Relaxed structures: Pnma PtSi(100) on Fm-3m TiC(100)

3 cells of PtSi(100) on 7 of TiC(100), with [011] along [01-3]; the film is strained by +3.6% and −1.5% in the plane and −1.3% along its normal. The learned potential PET-MAD placed the film on the substrate, for up to three pairs of terminations. DFT then relaxed up to 6 Å on each side of the interface, with the rest of the substrate held and the rest of the film rigid, and the same atoms of each slab alone.

The interface (42 C, 30 Pt, 30 Si and 42 Ti atoms), relaxed in r2SCAN+rVV10:
144
Lattice="3.0589 6.1178 0 -9.1767 3.0589 0 0 0 40.32" pbc="T T F"
C -0.001 0 7.372
C -6.119 3.059 7.372
C -3.06 3.059 7.372
C -0.001 3.059 7.372
C -6.119 6.118 7.372
C -3.06 6.118 7.372
C -0.001 6.118 7.372
Ti -4.59 1.53 7.473
Ti -1.531 1.53 7.473
Ti -7.649 4.589 7.473
Ti -4.59 4.589 7.473
Ti -1.531 4.589 7.473
Ti 1.528 4.589 7.473
Ti -4.59 7.648 7.473
C -1.531 1.529 9.546
C -7.649 4.588 9.546
C -4.59 4.588 9.546
C -1.531 4.588 9.546
C 1.528 4.588 9.546
C -4.59 7.647 9.546
C -1.531 7.647 9.546
Ti -0.001 0.002 9.562
Ti -6.119 3.061 9.562
Ti -3.06 3.061 9.562
Ti -0.001 3.061 9.562
Ti -6.119 6.12 9.562
Ti -3.06 6.12 9.562
Ti -0.001 6.12 9.562
Ti -4.589 1.532 11.707
Ti -1.53 1.532 11.707
C -6.118 3.058 11.699
C -3.059 3.058 11.699
C 0 3.058 11.699
Ti -7.648 4.591 11.707
Ti -4.589 4.591 11.707
Ti -1.53 4.591 11.707
Ti 1.528 4.591 11.707
C -6.118 6.117 11.699
C -3.059 6.117 11.699
C 0 6.117 11.699
C 3.058 6.117 11.699
Ti -4.589 7.649 11.707
C -1.536 1.527 13.873
Ti -6.122 3.057 13.863
Ti -3.069 3.058 13.851
Ti -0.004 3.058 13.861
C -7.653 4.586 13.872
C -4.591 4.588 13.866
C -1.534 4.591 13.867
C 1.522 4.586 13.873
Ti -6.122 6.119 13.856
Ti -3.062 6.12 13.863
Ti -0.003 6.118 13.859
Ti 3.056 6.113 13.856
C -4.595 7.648 13.867
C -1.535 7.647 13.874
Ti -1.551 1.526 15.99
C -6.123 3.053 16.042
C -3.069 3.058 16.017
C -0.012 3.054 16.043
Ti -7.653 4.585 16.002
Ti -4.592 4.596 15.993
Ti -1.533 4.603 15.989
Ti 1.508 4.579 16.007
C -6.124 6.11 16.027
C 3.045 6.119 16.038
Ti -4.583 7.641 16.005
Ti -1.54 7.639 16.016
C -3.064 6.123 16.051
C -0.011 6.112 16.065
Ti -3.065 3.104 18.036
Ti -0.001 0.004 18.064
Ti -6.133 3.041 18.122
Ti -0.048 3.052 18.134
Ti -6.119 6.103 18.067
C -1.539 1.519 18.211
C 1.494 4.539 18.211
C -7.653 4.574 18.204
C -4.571 4.601 18.179
C -1.554 4.586 18.173
Ti -3.046 6.119 18.206
Ti -0.046 6.076 18.181
C -1.551 7.645 18.23
C -4.601 7.658 18.157
Si -1.831 1.7 20.027
Si 1.699 4.166 20.059
Si -4.69 4.473 20.053
Pt -5.074 7.897 20.203
Pt -4.187 2.032 20.34
Pt -7.125 4.61 20.373
Pt -0.344 3.093 21.178
Pt -3.107 5.949 21.171
Pt 0.715 5.895 21.261
Si 0.057 0.505 21.587
Si -2.781 3.666 21.793
Si -4.911 7.157 22.349
Si -1.376 7.195 22.583
Si -6.504 4.288 22.73
Si 0.68 4.191 23.045
Pt -4.352 3.295 23.707
Pt -8.493 3.07 23.88
Pt -1.426 3.085 23.891
Pt -6.427 6.393 23.939
Pt 0.596 6.456 23.926
Pt -3.422 6.106 23.98
Si -6.323 2.263 24.71
Si 0.682 2.193 24.829
Si -1.308 5.289 24.8
Si -2.847 2.179 25.654
Si -4.886 5.238 25.654
Si 2.251 5.238 25.654
Pt -5.001 3.025 26.618
Pt -7.04 6.084 26.618
Pt 0.098 6.084 26.618
Pt -7.924 3.283 26.662
Pt -0.787 3.283 26.662
Pt -2.826 6.342 26.662
Si -0.902 1.073 27.621
Si -2.942 4.132 27.621
Si -4.981 7.191 27.621
Si -6.543 4.094 28.479
Si 0.594 4.094 28.479
Si -1.445 7.153 28.479
Pt -4.394 3.273 29.34
Pt -6.433 6.332 29.34
Pt 0.705 6.332 29.34
Pt -8.612 3.015 29.418
Pt -1.475 3.015 29.418
Pt -3.514 6.074 29.418
Si -6.441 2.192 30.481
Si 0.697 2.192 30.481
Si -1.342 5.251 30.481
Si -2.812 2.176 31.297
Si -4.851 5.235 31.297
Si 2.286 5.235 31.297
Pt -4.867 3.035 32.125
Pt -6.906 6.094 32.125
Pt 0.232 6.094 32.125
Pt -7.987 3.348 32.226
Pt -0.85 3.348 32.226
Pt -2.889 6.407 32.226
Si -0.903 1.133 33.029
Si -2.943 4.191 33.029
Si -4.982 7.25 33.029

The strained slab of Pnma PtSi(100) alone (30 Pt and 30 Si atoms), relaxed in r2SCAN+rVV10:
60
Lattice="3.0589 6.1178 0 -9.1767 3.0589 0 0 0 25.92" pbc="T T F"
Si -3.017 2.274 6.508
Si -5.057 5.333 6.508
Si 2.081 5.333 6.508
Pt -5.125 3.116 7.335
Pt -7.164 6.175 7.335
Pt -0.027 6.175 7.335
Pt -8.279 3.437 7.486
Pt -1.141 3.437 7.486
Pt -3.181 6.495 7.486
Si -1.135 1.225 8.283
Si -3.175 4.284 8.283
Si -5.214 7.343 8.283
Si -6.573 4.157 9.094
Si 0.565 4.157 9.094
Si -1.474 7.216 9.094
Pt -4.32 3.271 10.172
Pt -6.359 6.33 10.172
Pt 0.778 6.33 10.172
Pt -8.485 2.939 10.278
Pt -1.348 2.94 10.278
Pt -3.387 5.998 10.278
Si -6.366 2.161 11.109
Si 0.772 2.161 11.109
Si -1.267 5.22 11.109
Si -2.907 2.21 11.975
Si -4.947 5.269 11.975
Si 2.191 5.269 11.975
Pt -5.061 3.057 12.939
Pt -7.1 6.116 12.939
Pt 0.037 6.116 12.939
Pt -7.984 3.315 12.984
Pt -0.847 3.315 12.984
Pt -2.886 6.374 12.984
Si -0.963 1.105 13.943
Si -3.002 4.163 13.943
Si -5.041 7.222 13.943
Si -6.603 4.126 14.8
Si 0.534 4.126 14.8
Si -1.505 7.185 14.8
Pt -8.672 3.046 15.74
Pt -1.535 3.046 15.74
Pt -4.454 3.305 15.661
Pt -3.574 6.105 15.74
Pt -6.493 6.364 15.661
Pt 0.644 6.364 15.661
Si -6.501 2.224 16.802
Si 0.637 2.224 16.802
Si -1.402 5.282 16.802
Si -2.872 2.208 17.619
Si -4.912 5.266 17.619
Si 2.226 5.266 17.619
Pt -4.927 3.067 18.447
Pt -6.966 6.126 18.447
Pt 0.171 6.126 18.447
Pt -8.047 3.379 18.547
Pt -0.91 3.379 18.547
Pt -2.949 6.438 18.547
Si -0.964 1.164 19.351
Si -3.003 4.223 19.351
Si -5.042 7.282 19.351
